Relaxed structures: CaAuSb

The outermost plane of Au on both faces of a (10-10) film of CaAuSb was replaced by Ag, In or Hg. The film has 12 atoms in its cell. They relaxed, at the in-plane lattice that an earlier step gave it.

A (10-10) film of CaAuSb, about 8 Å thick, relaxed in PBEsol (VASP):
12
Lattice="4.6495 0 0 0 7.6111 0 0 0 19.714" pbc="T T F"
Sb 0 5.547 6.431
Au 0 2.907 6.725
Ca 2.325 7.349 7.692
Ca 2.325 3.91 8.038
Sb 0 1.457 8.97
Au 0 5.877 9.203
Au 2.325 2.071 10.511
Sb 2.325 5.263 10.744
Ca 0 0.105 11.676
Ca 0 3.543 12.022
Au 2.325 6.713 12.99
Sb 2.325 1.741 13.283

A (10-10) film of CaAuSb, about 8 Å thick, relaxed in r2SCAN (VASP):
12
Lattice="4.6495 0 0 0 7.6111 0 0 0 19.714" pbc="T T F"
Sb 0 5.523 6.36
Au 0 2.879 6.678
Ca 2.325 7.37 7.579
Ca 2.325 3.904 8.033
Sb 0 1.464 8.961
Au 0 5.906 9.143
Au 2.325 2.101 10.571
Sb 2.325 5.27 10.753
Ca 0 0.098 11.681
Ca 0 3.565 12.135
Au 2.325 6.685 13.036
Sb 2.325 1.718 13.354

A (10-10) film of CaAuSb, about 8 Å thick, with Ag for the outermost Au, relaxed in PBEsol (VASP):
12
Lattice="4.6495 0 0 0 7.6111 0 0 0 19.8511" pbc="T T F"
Ag 0 2.894 6.597
Sb 0 5.577 6.565
Ca 2.325 7.333 7.869
Ca 2.325 3.917 8.152
Sb 0 1.556 8.965
Au 0 5.769 9.326
Au 2.325 1.964 10.525
Sb 2.325 5.362 10.886
Ca 0 0.111 11.699
Ca 0 3.528 11.982
Sb 2.325 1.771 13.286
Ag 2.325 6.7 13.255

A (10-10) film of CaAuSb, about 8 Å thick, with Ag for the outermost Au, relaxed in r2SCAN (VASP):
12
Lattice="4.6495 0 0 0 7.6111 0 0 0 19.8511" pbc="T T F"
Ag 0 2.885 6.513
Sb 0 5.582 6.514
Ca 2.325 7.341 7.828
Ca 2.325 3.907 8.148
Sb 0 1.593 8.944
Au 0 5.74 9.294
Au 2.325 1.934 10.557
Sb 2.325 5.398 10.907
Ca 0 0.102 11.703
Ca 0 3.535 12.024
Sb 2.325 1.776 13.337
Ag 2.325 6.691 13.338

A (10-10) film of CaAuSb, about 8 Å thick, with In for the outermost Au, relaxed in PBEsol (VASP):
12
Lattice="4.6495 0 0 0 7.6111 0 0 0 19.8511" pbc="T T F"
In 0 2.51 6.017
Sb 0 5.545 6.586
Ca 2.325 7.481 7.822
Ca 2.325 3.915 8.112
Sb 0 1.768 9.053
Au 0 5.827 9.287
Au 2.325 2.022 10.564
Sb 2.325 5.574 10.798
Ca 0 0.11 11.739
Ca 0 3.675 12.029
Sb 2.325 1.74 13.265
In 2.325 6.316 13.834

A (10-10) film of CaAuSb, about 8 Å thick, with In for the outermost Au, relaxed in r2SCAN (VASP):
12
Lattice="4.6495 0 0 0 7.6111 0 0 0 19.8511" pbc="T T F"
In 0 2.54 5.933
Sb 0 5.547 6.553
Ca 2.325 7.477 7.781
Ca 2.325 3.914 8.118
Sb 0 1.778 9.016
Au 0 5.791 9.276
Au 2.325 1.985 10.576
Sb 2.325 5.584 10.835
Ca 0 0.109 11.733
Ca 0 3.672 12.07
Sb 2.325 1.741 13.298
In 2.325 6.346 13.918

A (10-10) film of CaAuSb, about 8 Å thick, with Hg for the outermost Au, relaxed in PBEsol (VASP):
12
Lattice="4.6495 0 0 0 7.6111 0 0 0 19.8511" pbc="T T F"
Hg 0 2.345 6.094
Sb 0 5.557 6.607
Ca 2.325 7.496 7.622
Ca 2.325 3.847 7.841
Sb 0 1.581 9.254
Au 0 6.22 9.279
Au 2.325 2.415 10.572
Sb 2.325 5.386 10.597
Ca 0 0.042 12.01
Ca 0 3.691 12.229
Sb 2.325 1.752 13.244
Hg 2.325 6.15 13.757

A (10-10) film of CaAuSb, about 8 Å thick, with Hg for the outermost Au, relaxed in r2SCAN (VASP):
12
Lattice="4.6495 0 0 0 7.6111 0 0 0 19.8511" pbc="T T F"
Hg 0 2.32 5.842
Sb 0 5.587 6.556
Ca 2.325 7.497 7.619
Ca 2.325 3.857 7.841
Sb 0 1.602 9.216
Au 0 6.185 9.258
Au 2.325 2.379 10.593
Sb 2.325 5.408 10.635
Ca 0 0.051 12.01
Ca 0 3.691 12.232
Sb 2.325 1.781 13.295
Hg 2.325 6.125 14.009
